Relaxed surfaces of Ba3Y2Si3O12 (Ia-3d)

Miller indices refer to the conventional cell with roughly a = 13.1 Å. A slab's termination, or an adsorbate's site, needn't be the most stable one. Unless it was free, the lattice is the bulk crystal's, which may come from another functional.

A (110) slab (24 Ba, 96 O, 24 Si and 16 Y atoms), relaxed in r2SCAN with the first 90 atoms held:
160
Lattice="11.4431 0 0 -3.8144 10.7887 0 0 0 34.4865" pbc="T T F"
O 8.896 4.394 12.572
O 4.455 6.395 12.572
O 5.712 3.268 12.819
O -0.01 3.363 12.765
O 1.917 7.426 12.765
O 7.639 7.52 12.819
Ba 10.49 0.674 12.889
Si -0.954 4.72 12.889
Si 2.861 6.069 12.889
Ba 2.861 10.114 12.889
O 3.174 2.586 13.616
O -1.267 8.203 13.616
O 8.156 1.635 13.67
O 5.194 9.154 13.67
Ba 2.861 0 14.056
Si 4.768 2.697 14.056
Ba 6.675 5.394 14.056
Si -2.861 8.092 14.056
O -0.73 5.251 14.443
O 2.637 5.537 14.443
O 5.194 1.157 14.497
O -3.287 9.631 14.497
Si 8.582 2.023 15.224
Ba 0.954 3.371 15.224
Ba 0.954 7.417 15.224
Si 4.768 8.766 15.224
O 10.176 1.585 15.348
O 4.992 3.777 15.294
O 8.358 7.011 15.294
O 3.174 9.203 15.348
O 8.358 3.634 15.541
O 4.992 7.154 15.541
O 7.639 1.237 16.338
O 5.712 9.552 16.338
Y 0 0 16.392
Y 5.722 0 16.392
O 1.917 1.237 16.447
Y -1.907 5.394 16.392
Y 3.814 5.394 16.392
O -0.01 9.552 16.447
O 2.637 3.634 17.243
O -0.73 7.154 17.243
O 4.455 1.585 17.436
O -2.548 9.203 17.436
O -0.73 3.777 17.491
O 2.637 7.011 17.491
Si 2.861 2.023 17.56
Ba 6.675 3.371 17.56
Ba 6.675 7.417 17.56
Si -0.954 8.766 17.56
O 10.916 1.157 18.287
O 4.992 5.251 18.342
O 8.358 5.537 18.342
O 2.435 9.631 18.287
Ba 8.582 0 18.728
Si -0.954 2.697 18.728
Ba 0.954 5.394 18.728
Si 2.861 8.092 18.728
O 2.435 1.635 19.114
O -0.527 9.154 19.114
O 8.896 2.586 19.169
O 4.455 8.203 19.169
Ba 4.768 0.674 19.896
Si 4.768 4.72 19.896
Si 8.582 6.069 19.896
Ba -2.861 10.114 19.896
O -0.01 3.268 19.965
O 5.712 3.363 20.02
O 7.639 7.426 20.02
O 1.917 7.52 19.965
O 3.174 4.394 20.213
O -1.267 6.395 20.213
O 8.156 4.917 21.009
O 5.194 5.872 21.009
O 7.101 0.477 21.119
Y 1.907 2.697 21.064
Y 7.629 2.697 21.064
Y 0 8.092 21.064
Y 5.722 8.092 21.064
O 6.249 10.311 21.119
O 0.64 1 21.915
O 1.267 9.788 21.915
O 9.546 2.031 22.108
O 3.805 8.757 22.108
Si 10.49 0.674 22.232
O 3.824 2.126 22.163
Ba -0.954 4.72 22.232
Ba 2.861 6.069 22.232
O -1.917 8.663 22.163
Si 2.861 10.114 22.232
O 6.983 1.928 7.382
O 4.56 3.208 7.949
Ba 7.982 4.768 7.997
Ba 0.42 9.373 8.031
Ba 2.226 1.975 8.087
O 2.894 8.981 8.133
O 10.771 1.454 8.203
O 8.738 7.242 8.348
Si 5.83 2.328 8.408
Ba 8.466 0.124 8.588
O -1.376 3.976 8.901
O 5.107 0.855 9
O -1.676 10.538 9.048
O 3.189 6.444 9.11
Si -0.861 2.506 9.401
Si 2.926 8.002 9.431
O 6.626 3.196 9.615
Ba 0.696 5.441 9.556
Si 8.107 7.772 9.705
O 0.707 2.853 9.938
O 1.297 7.998 9.929
O 7.433 9.354 9.934
O 6.934 6.783 10.236
Ba 4.683 4.793 10.274
Si -2.496 10.047 10.33
O 3.986 8.669 10.53
O 9.549 1.892 10.56
O -1.976 8.423 10.593
Si 4.805 0.887 10.676
O 3.738 2.121 10.722
O 6.333 1.054 11.196
O 0.418 10.324 11.418
O 1.283 0.274 11.582
Y 7.661 2.771 11.705
Y 1.938 2.773 11.779
O 2.439 4.922 11.778
O -0.443 5.85 11.808
Y -0.041 7.987 11.753
Y 5.715 7.959 11.791
O 6.977 7.898 22.935
O 6.366 2.82 22.971
O 1.364 3.659 23.084
O 0.548 7.111 23.074
Si 4.784 2.694 23.368
Si 8.55 8.075 23.374
Ba 2.708 0.046 23.555
O 10.248 0.098 23.713
Ba 6.683 5.363 23.784
O 3.145 10.656 23.763
O 4.263 4.153 23.905
O 9.087 6.598 23.867
O 4.697 1.592 24.638
Si 0.928 3.266 24.648
Si 0.942 7.547 24.625
Ba 8.597 2.098 24.707
O -0.654 3.766 24.744
Ba 4.937 8.673 24.665
O -2.873 9.122 24.659
O 2.545 7.145 24.771
O 0.798 9.196 24.891
O 0.974 1.647 24.964
Y 1.965 10.785 25.408
O 8.128 4.345 25.643
Y 3.481 5.33 25.601
Y -1.612 5.516 25.619
O 5.232 6.413 25.612
Y 7.403 10.761 25.569
O 1.789 4.008 25.779
O 0.096 6.845 25.785
O 5.401 10.778 26.23

A (110) slab (24 Ba, 96 O, 24 Si and 16 Y atoms), relaxed in r2SCAN with the first 88 atoms held:
160
Lattice="11.4431 0 0 -3.8144 10.7887 0 0 0 34.4865" pbc="T T F"
O 1.38 0.477 12.517
O 0.527 10.311 12.517
Y 1.907 2.697 12.572
Y 7.629 2.697 12.572
O 2.435 4.917 12.626
O -0.527 5.872 12.626
Y 0 8.092 12.572
Y 5.722 8.092 12.572
O 8.896 4.394 13.423
O 4.455 6.395 13.423
O -0.01 3.363 13.616
O 1.917 7.426 13.616
Ba 10.49 0.674 13.74
O 5.712 3.268 13.67
Si -0.954 4.72 13.74
Si 2.861 6.069 13.74
O 7.639 7.52 13.67
Ba 2.861 10.114 13.74
O 8.156 1.635 14.521
O 3.174 2.586 14.467
O -1.267 8.203 14.467
O 5.194 9.154 14.521
Ba 2.861 0 14.907
Si 4.768 2.697 14.907
Ba 6.675 5.394 14.907
Si -2.861 8.092 14.907
O 5.194 1.157 15.348
O -0.73 5.251 15.294
O 2.637 5.537 15.294
O -3.287 9.631 15.348
Si 8.582 2.023 16.075
Ba 0.954 3.371 16.075
O 4.992 3.777 16.145
O 8.358 7.011 16.145
Ba 0.954 7.417 16.075
Si 4.768 8.766 16.075
O 10.176 1.585 16.199
O 3.174 9.203 16.199
O 8.358 3.634 16.392
O 4.992 7.154 16.392
Y 0 0 17.243
Y 5.722 0 17.243
O 7.639 1.237 17.189
Y -1.907 5.394 17.243
Y 3.814 5.394 17.243
O 5.712 9.552 17.189
O 1.917 1.237 17.298
O -0.01 9.552 17.298
O 2.637 3.634 18.094
O -0.73 7.154 18.094
O 4.455 1.585 18.287
O -0.73 3.777 18.342
O 2.637 7.011 18.342
O -2.548 9.203 18.287
Si 2.861 2.023 18.411
Ba 6.675 3.371 18.411
Ba 6.675 7.417 18.411
Si -0.954 8.766 18.411
O 10.916 1.157 19.138
O 2.435 9.631 19.138
O 4.992 5.251 19.193
O 8.358 5.537 19.193
Ba 8.582 0 19.579
Si -0.954 2.697 19.579
Ba 0.954 5.394 19.579
Si 2.861 8.092 19.579
O 2.435 1.635 19.965
O 8.896 2.586 20.02
O 4.455 8.203 20.02
O -0.527 9.154 19.965
Ba 4.768 0.674 20.747
Si 4.768 4.72 20.747
Si 8.582 6.069 20.747
Ba -2.861 10.114 20.747
O -0.01 3.268 20.816
O 1.917 7.52 20.816
O 5.712 3.363 20.871
O 7.639 7.426 20.871
O 3.174 4.394 21.064
O -1.267 6.395 21.064
Y 1.907 2.697 21.915
Y 7.629 2.697 21.915
O 8.156 4.917 21.86
O 5.194 5.872 21.86
Y 0 8.092 21.915
Y 5.722 8.092 21.915
O 7.101 0.477 21.97
O 6.249 10.311 21.97
O 7.054 3.193 6.869
O 4.772 1.69 7.623
O 7.067 0.706 7.945
Si 6.319 2.188 7.902
Ba 7.501 9.986 8.044
Y 1.567 10.281 8.157
Y 7.763 4.518 8.378
O 5.842 5.6 8.639
O 5.888 8.444 8.788
O 8.044 6.822 8.862
O 10.445 1.468 8.984
O 2.832 8.864 8.995
Ba 2.59 1.737 9.131
Si 6.426 6.992 9.22
O 6.587 2.948 9.368
O 9.729 4.045 9.652
O 4.53 0.109 9.938
O -2.48 10.539 9.889
O 3.122 6.377 10.012
Ba 4.613 10.709 9.978
Si 10.396 2.598 10.153
Ba 0.773 5.437 10.312
Si 2.783 7.925 10.34
O 0.538 2.89 10.652
O 1.191 7.892 10.772
O 6.288 6.787 10.883
Ba 4.69 4.733 11.01
Si 4.744 0.696 11.446
O 3.755 2.038 11.433
O 9.421 2.05 11.399
Ba 8.726 6.371 11.388
O 3.782 8.656 11.448
Si -2.799 10.061 11.425
O 7.024 9.751 11.64
O 6.326 1.076 11.737
O -1.906 8.72 11.654
O 0.605 1.076 22.75
O 3.815 8.72 22.833
O 1.303 9.751 22.847
Si 10.465 0.696 23.041
O -1.939 8.656 23.038
O 9.477 2.038 23.053
O 3.7 2.05 23.087
Ba 3.005 6.371 23.098
Si 2.922 10.061 23.062
Ba -1.032 4.733 23.477
O 0.566 6.787 23.603
O 6.913 7.892 23.714
O 6.26 2.89 23.834
Si 8.504 7.925 24.147
Ba 6.494 5.437 24.174
Si 4.675 2.598 24.334
O 10.252 0.109 24.548
O 8.844 6.377 24.475
Ba -1.109 10.709 24.509
O 3.241 10.539 24.597
O 4.007 4.045 24.834
O 0.866 2.948 25.119
Si 0.705 6.992 25.266
Ba 8.312 1.737 25.356
O 4.723 1.468 25.503
O -2.89 8.864 25.492
O 2.322 6.822 25.625
O 0.166 8.444 25.699
O 0.12 5.6 25.848
Y 2.041 4.518 26.108
Y 7.289 10.281 26.329
Ba 1.78 9.986 26.443
O 1.345 0.706 26.542
Si 0.598 2.188 26.584
O 10.493 1.69 26.864
O 1.333 3.193 27.618

A (110) slab (24 Ba, 96 O, 24 Si and 16 Y atoms), relaxed in r2SCAN with the first 80 atoms held:
160
Lattice="11.4431 0 0 -3.8144 10.7887 0 0 0 33.6902" pbc="T T F"
O 1.38 0.477 12.572
Y 1.907 2.697 12.626
Y 7.629 2.697 12.626
Y 0 8.092 12.626
Y 5.722 8.092 12.626
O 0.527 10.311 12.572
O 2.435 4.917 12.681
O -0.527 5.872 12.681
O 8.896 4.394 13.477
O 4.455 6.395 13.477
O 5.712 3.268 13.725
O -0.01 3.363 13.67
O 1.917 7.426 13.67
O 7.639 7.52 13.725
Ba 10.49 0.674 13.794
Si -0.954 4.72 13.794
Si 2.861 6.069 13.794
Ba 2.861 10.114 13.794
O 3.174 2.586 14.521
O -1.267 8.203 14.521
O 8.156 1.635 14.576
O 5.194 9.154 14.576
Ba 2.861 0 14.962
Si 4.768 2.697 14.962
Ba 6.675 5.394 14.962
Si -2.861 8.092 14.962
O -0.73 5.251 15.348
O 2.637 5.537 15.348
O 5.194 1.157 15.403
O -3.287 9.631 15.403
Si 8.582 2.023 16.13
Ba 0.954 3.371 16.13
Ba 0.954 7.417 16.13
Si 4.768 8.766 16.13
O 4.992 3.777 16.199
O 8.358 7.011 16.199
O 10.176 1.585 16.254
O 3.174 9.203 16.254
O 8.358 3.634 16.447
O 4.992 7.154 16.447
O 7.639 1.237 17.243
O 5.712 9.552 17.243
Y 0 0 17.298
Y 5.722 0 17.298
Y -1.907 5.394 17.298
Y 3.814 5.394 17.298
O 1.917 1.237 17.353
O -0.01 9.552 17.353
O 2.637 3.634 18.149
O -0.73 7.154 18.149
O 4.455 1.585 18.342
O -2.548 9.203 18.342
O -0.73 3.777 18.397
O 2.637 7.011 18.397
Si 2.861 2.023 18.466
Ba 6.675 3.371 18.466
Ba 6.675 7.417 18.466
Si -0.954 8.766 18.466
O 10.916 1.157 19.193
O 4.992 5.251 19.248
O 8.358 5.537 19.248
O 2.435 9.631 19.193
Ba 8.582 0 19.634
Si -0.954 2.697 19.634
Ba 0.954 5.394 19.634
Si 2.861 8.092 19.634
O 2.435 1.635 20.02
O -0.527 9.154 20.02
O 8.896 2.586 20.075
O 4.455 8.203 20.075
Ba 4.768 0.674 20.802
Si 4.768 4.72 20.802
Si 8.582 6.069 20.802
Ba -2.861 10.114 20.802
O -0.01 3.268 20.871
O 5.712 3.363 20.925
O 7.639 7.426 20.925
O 1.917 7.52 20.871
O 3.174 4.394 21.119
O -1.267 6.395 21.119
O 7.508 4.025 7.925
O 5.842 6.764 7.925
O 2.387 4.358 8.15
Y 9.215 5.32 8.115
Y 4.135 5.469 8.115
O -0.48 6.431 8.15
Y 5.704 0.056 8.282
Y 7.646 10.732 8.282
O 6.878 1.654 8.811
O 6.472 9.135 8.811
O 5.076 3.657 8.947
O 8.275 7.131 8.947
O 10.461 1.623 9.014
Ba 2.718 2.166 9.05
Ba -0.811 8.623 9.05
O 2.89 9.165 9.014
Si 6.691 3.285 9.084
Si 6.66 7.503 9.084
O -1.454 4.159 9.808
O 3.361 6.63 9.808
O 4.491 0.166 9.94
O -2.584 10.622 9.94
Ba 0.954 5.394 10.014
Ba 8.582 0 10.208
Si -0.933 2.688 10.303
Si 2.841 8.101 10.303
O 7.096 3.715 10.631
O 6.255 7.074 10.631
O 0.647 2.827 10.723
O 1.261 7.962 10.723
Si 4.738 0.707 11.503
O 3.792 2.054 11.537
O 9.541 2.057 11.47
Ba 4.747 4.66 11.51
Ba 8.604 6.128 11.51
O -1.885 8.735 11.537
O 3.809 8.732 11.47
Si -2.831 10.082 11.503
O 6.337 1.02 11.745
O 7.014 9.769 11.745
O 7.109 0.414 21.928
Y 7.665 2.677 21.923
O 8.143 4.917 21.896
O 5.208 5.872 21.896
Y 5.685 8.112 21.923
O 6.241 10.375 21.928
Y 1.911 2.651 22.003
Y -0.004 8.137 22.003
O 0.55 1.098 22.901
O 1.357 9.691 22.901
O 9.45 2.074 23.012
O 3.9 8.715 23.012
Si 10.398 0.719 23.107
O 3.854 1.997 23.077
O -1.947 8.791 23.077
Si 2.952 10.069 23.107
Ba -1.073 4.881 23.395
Ba 2.98 5.907 23.395
O 6.476 2.826 23.753
O 6.874 7.962 23.753
O 1.28 3.751 23.905
O 0.627 7.038 23.905
Ba 6.675 5.394 24.124
Si 4.867 2.651 24.221
Si 8.483 8.137 24.221
O 10.054 0.167 24.597
O 4.439 4.175 24.581
O 8.912 6.614 24.581
O 3.297 10.622 24.597
Ba 2.861 0 25.16
Si 0.687 2.924 25.175
Si 1.22 7.865 25.175
O 4.953 1.718 25.539
Ba 8.26 1.85 25.48
O -0.817 3.28 25.478
O 2.725 7.509 25.478
Ba 5.091 8.939 25.48
O -3.046 9.071 25.539
O 1.596 2.022 26.029
O 0.311 8.766 26.029

A (100) slab (24 Ba, 96 O, 24 Si and 16 Y atoms), relaxed in r2SCAN with the first 64 atoms held:
160
Lattice="13.2134 0 0 0 13.2134 0 0 0 29.0134" pbc="T T F"
O 9.347 2.663 12.134
O 3.866 3.944 12.134
O 10.473 9.27 12.134
O 2.74 10.55 12.134
O 0.563 2.117 12.68
O 12.65 4.49 12.68
O 6.044 8.724 12.68
O 7.17 11.096 12.68
O 11.096 0.64 12.757
O 2.117 5.966 12.757
O 8.724 7.247 12.757
O 4.49 12.573 12.757
Y 0 0 13.32
Y 6.607 0 13.32
Ba 3.303 1.652 13.32
Si 9.91 1.652 13.32
Si 3.303 4.955 13.32
Ba 9.91 4.955 13.32
Y 0 6.607 13.32
Y 6.607 6.607 13.32
Ba 3.303 8.258 13.32
Si 9.91 8.258 13.32
Si 3.303 11.562 13.32
Ba 9.91 11.562 13.32
O 8.724 0.64 13.883
O 4.49 5.966 13.883
O 11.096 7.247 13.883
O 2.117 12.573 13.883
O 6.044 2.117 13.961
O 7.17 4.49 13.961
O 0.563 8.724 13.961
O 12.65 11.096 13.961
O 10.473 2.663 14.507
O 2.74 3.944 14.507
O 9.347 9.27 14.507
O 3.866 10.55 14.507
Ba 0 3.303 14.972
Si 6.607 3.303 14.972
Si 0 9.91 14.972
Ba 6.607 9.91 14.972
O 12.573 0.563 15.437
O 0.64 6.044 15.437
O 7.247 7.17 15.437
O 5.966 12.65 15.437
O 7.793 2.74 15.983
O 5.42 3.866 15.983
O 12.027 9.347 15.983
O 1.186 10.473 15.983
O 3.944 1.186 16.06
O 9.27 5.42 16.06
O 2.663 7.793 16.06
O 10.55 12.027 16.06
Ba 1.652 0 16.624
Si 4.955 0 16.624
Ba 8.258 0 16.624
Si 11.562 0 16.624
Y 3.303 3.303 16.624
Y 9.91 3.303 16.624
Si 1.652 6.607 16.624
Ba 4.955 6.607 16.624
Si 8.258 6.607 16.624
Ba 11.562 6.607 16.624
Y 3.303 9.91 16.624
Y 9.91 9.91 16.624
Ba 0.078 3.333 8.219
O 2.217 4.135 8.173
Ba 6.529 9.94 8.219
O 4.39 10.742 8.173
Si 6.662 3.22 8.408
Si 13.158 9.827 8.408
O 0.757 0.855 8.935
O 12.322 5.753 8.87
O 5.85 7.462 8.935
O 7.498 12.359 8.87
O 5.429 2.632 9.254
O 7.824 3.886 9.326
O 1.177 9.239 9.254
O 11.996 10.493 9.326
O 9.303 1.147 9.521
O 10.517 7.754 9.521
O 4.115 5.433 9.62
O 2.492 12.04 9.62
Ba 1.571 6.408 9.682
Ba 5.036 13.015 9.682
Ba 11.685 0.069 9.836
Ba 8.135 6.675 9.836
Y 3.217 3.431 9.931
Y 3.39 10.037 9.931
Si 11.469 6.481 10.038
Si 8.351 13.087 10.038
Si 1.678 0.163 10.079
Si 4.929 6.77 10.079
Y 9.922 3.162 10.184
Y 9.898 9.769 10.184
O 2.832 1.241 10.576
O 12.007 2.74 10.642
O 10.347 5.354 10.598
O 3.774 7.848 10.576
O 7.813 9.347 10.642
O 9.473 11.961 10.598
O 1.138 3.843 10.666
O 5.469 10.449 10.666
O 7.278 0.467 11.168
O 6.003 6.168 11.223
O 12.542 7.074 11.168
O 0.604 12.775 11.223
Ba 6.459 3.347 11.704
Si 13.203 3.297 11.675
Si 6.617 9.904 11.675
Ba 0.148 9.953 11.704
O 10.592 1.228 17.124
O 2.611 5.355 17.095
O 9.228 7.835 17.124
O 3.996 11.962 17.095
O 1.202 2.724 17.289
O 12.037 3.889 17.252
O 5.404 9.33 17.289
O 7.783 10.496 17.252
O 7.276 6.023 17.796
O 12.544 12.63 17.796
O 5.593 0.654 18.012
O 1.014 7.26 18.012
Si 0.019 3.348 18.278
Si 6.587 9.954 18.278
Ba 6.773 3.35 18.61
Ba 13.047 9.956 18.61
O 4.166 2.736 18.767
O 2.441 9.343 18.767
O 9.45 4.065 18.862
O 10.37 10.672 18.862
O 2.854 0.471 19.015
O 10.907 6.375 19.009
O 3.753 7.077 19.015
O 8.913 12.982 19.009
Si 4.303 1.157 19.143
Si 2.304 7.764 19.143
O 0.556 4.571 19.209
O 6.051 11.177 19.209
O 12.721 2.192 19.316
O 7.099 8.798 19.316
Y 13.093 0.083 19.756
Si 9.952 5.312 19.82
Y 6.727 6.689 19.756
Si 9.868 11.918 19.82
Ba 3.155 4.798 20.092
O 5.592 5.022 20.147
Ba 3.452 11.404 20.092
O 1.015 11.628 20.147
Y 12.737 6.235 20.25
Y 7.083 12.841 20.25
O 7.763 1.664 20.401
O 8.701 6.166 20.45
O 12.057 8.271 20.401
O 11.119 12.773 20.45
O 5.011 0.605 20.496
Ba 10.227 2.158 20.462
O 1.596 7.212 20.496
Ba 9.593 8.765 20.462
O 11.004 4.783 20.957
O 8.816 11.389 20.957

A (211) slab (24 Ba, 96 O, 24 Si and 16 Y atoms), relaxed in r2SCAN with the first 68 atoms held:
160
Lattice="11.4431 0 0 0 18.6865 0 0 0 26.8516" pbc="T T F"
O 10.266 3.573 11.54
O 4.544 5.77 11.54
O 4.455 12.971 11.508
O 10.176 15.059 11.508
O 2.435 11.293 11.558
O 8.156 16.737 11.558
O 6.899 3.821 11.683
O 1.178 5.523 11.683
Ba 2.861 3.504 11.946
Ba 8.582 5.84 11.946
Si 2.861 12.847 11.946
Si 8.582 15.183 11.946
O 3.824 1.044 11.954
O 9.546 1.099 12.049
O 3.824 8.245 12.049
O 9.546 8.299 11.954
O 8.896 11.238 12.509
O 3.174 16.792 12.509
Y 1.907 0 12.62
Y 7.629 0 12.62
Si 10.49 2.336 12.62
Si 4.768 7.007 12.62
Y 1.907 9.343 12.62
Y 7.629 9.343 12.62
Si 10.49 11.679 12.62
Si 4.768 16.351 12.62
O 0.64 1.895 12.732
O 6.362 7.448 12.732
O 11.433 10.442 13.191
O 5.712 17.588 13.191
Si 6.675 3.504 13.294
Si 0.954 5.84 13.294
O 5.712 10.387 13.286
Ba 6.675 12.847 13.294
Ba 0.954 15.183 13.294
O 11.433 17.642 13.286
O 2.637 13.164 13.557
O 8.358 14.866 13.557
O 7.101 1.95 13.683
O 5.081 3.628 13.732
O 10.803 5.716 13.732
O 1.38 7.394 13.683
O 10.713 12.916 13.7
O 4.992 15.114 13.7
O 7.619 4.617 14.08
O 1.897 4.726 14.08
O 10.063 2.777 14.16
O 4.342 6.567 14.16
O 3.174 10.194 14.317
O 8.896 17.836 14.317
Ba 4.768 1.168 14.643
Ba 10.49 8.175 14.643
Si 4.768 10.511 14.643
Si 10.49 17.519 14.643
O 8.156 9.398 14.84
O 2.435 18.632 14.84
O 4.992 12.065 15.174
O 10.713 15.965 15.174
Ba 0.954 2.336 15.317
Y 3.814 4.672 15.317
Y 9.536 4.672 15.317
Ba 6.675 7.007 15.317
Ba 0.954 11.679 15.317
Y 3.814 14.015 15.317
Y 9.536 14.015 15.317
Ba 6.675 16.351 15.317
O 8.358 12.065 15.46
O 2.637 15.965 15.46
O 1.265 13.239 8.272
O 6.986 14.791 8.272
Si 2.821 13.036 8.419
Si 8.543 14.994 8.419
O 3.234 11.525 8.462
O 9.58 13.819 8.549
O 3.859 14.21 8.549
O 8.956 16.504 8.462
O 7.343 3.864 8.725
O 1.621 5.479 8.725
O 10.872 1.237 8.94
O 5.15 8.107 8.94
Ba 0.801 10.687 9.32
Ba 6.523 17.343 9.32
O 4.401 0.038 9.491
O 10.123 9.305 9.491
Ba 8.652 11.466 9.609
Ba 2.93 16.564 9.609
Si 0.762 1.459 9.717
Ba 8.504 2.208 9.729
Ba 2.782 7.136 9.729
Si 6.483 7.884 9.717
O 6.369 11.969 9.695
O 0.648 16.061 9.695
O 1.36 2.876 9.916
Y 5.831 4.504 9.867
Y 0.11 4.839 9.867
O 7.082 6.467 9.916
Y 5.721 13.905 9.944
Y 0 14.125 9.944
O 4.656 2.687 10.145
O 10.378 6.657 10.145
Ba 4.675 10.464 10.354
Ba 10.397 17.566 10.354
O 1.379 0.198 10.457
O 7.101 9.146 10.457
Si 4.804 1.139 10.593
Si 10.526 8.204 10.593
O 6.415 0.772 10.939
O 0.694 8.571 10.939
O 10.927 12.098 11.1
O 1.944 13.892 11.116
O 7.666 14.137 11.116
O 5.205 15.932 11.1
Ba 8.605 1.343 15.838
Ba 2.883 8 15.838
O 5.188 9.457 15.858
Si 8.66 10.523 15.906
Si 2.939 17.507 15.906
O 10.909 18.573 15.858
O 10.256 10.263 16.309
O 4.534 17.767 16.309
O 11.176 13.484 16.551
O 5.455 14.546 16.551
O 5.499 4.64 16.674
O 11.221 4.703 16.674
O 8.139 4.107 16.926
O 2.418 5.236 16.926
O 6.384 2.095 17.043
O 0.662 7.249 17.043
O 3.503 1.535 17.217
O 9.225 7.808 17.217
O 2.721 12.859 17.24
O 8.442 15.171 17.24
O 7.826 10.124 17.344
O 2.104 17.906 17.344
Ba 6.489 12.748 17.45
Ba 0.767 15.282 17.45
Si 6.622 3.697 17.456
Si 0.901 5.647 17.456
O 1.795 10.337 17.762
O 7.517 17.692 17.762
Y 5.493 0.299 17.905
O 10.09 1.849 17.884
O 4.368 7.494 17.884
Y 11.215 9.045 17.905
Si 2.935 11.44 17.875
Si 8.657 16.59 17.875
Y 11.181 0.15 18.015
Y 5.46 9.193 18.015
Si 2.735 0.552 18.272
Si 8.457 8.791 18.272
O 4.307 11.074 18.56
O 10.029 16.956 18.56
O 1.407 1.106 18.955
O 6.433 3.941 19.023
Ba 9.903 4.048 18.979
Ba 4.182 5.295 18.979
O 0.711 5.403 19.023
O 7.128 8.237 18.955
O 9.634 9.363 19.23
O 3.913 18.667 19.23
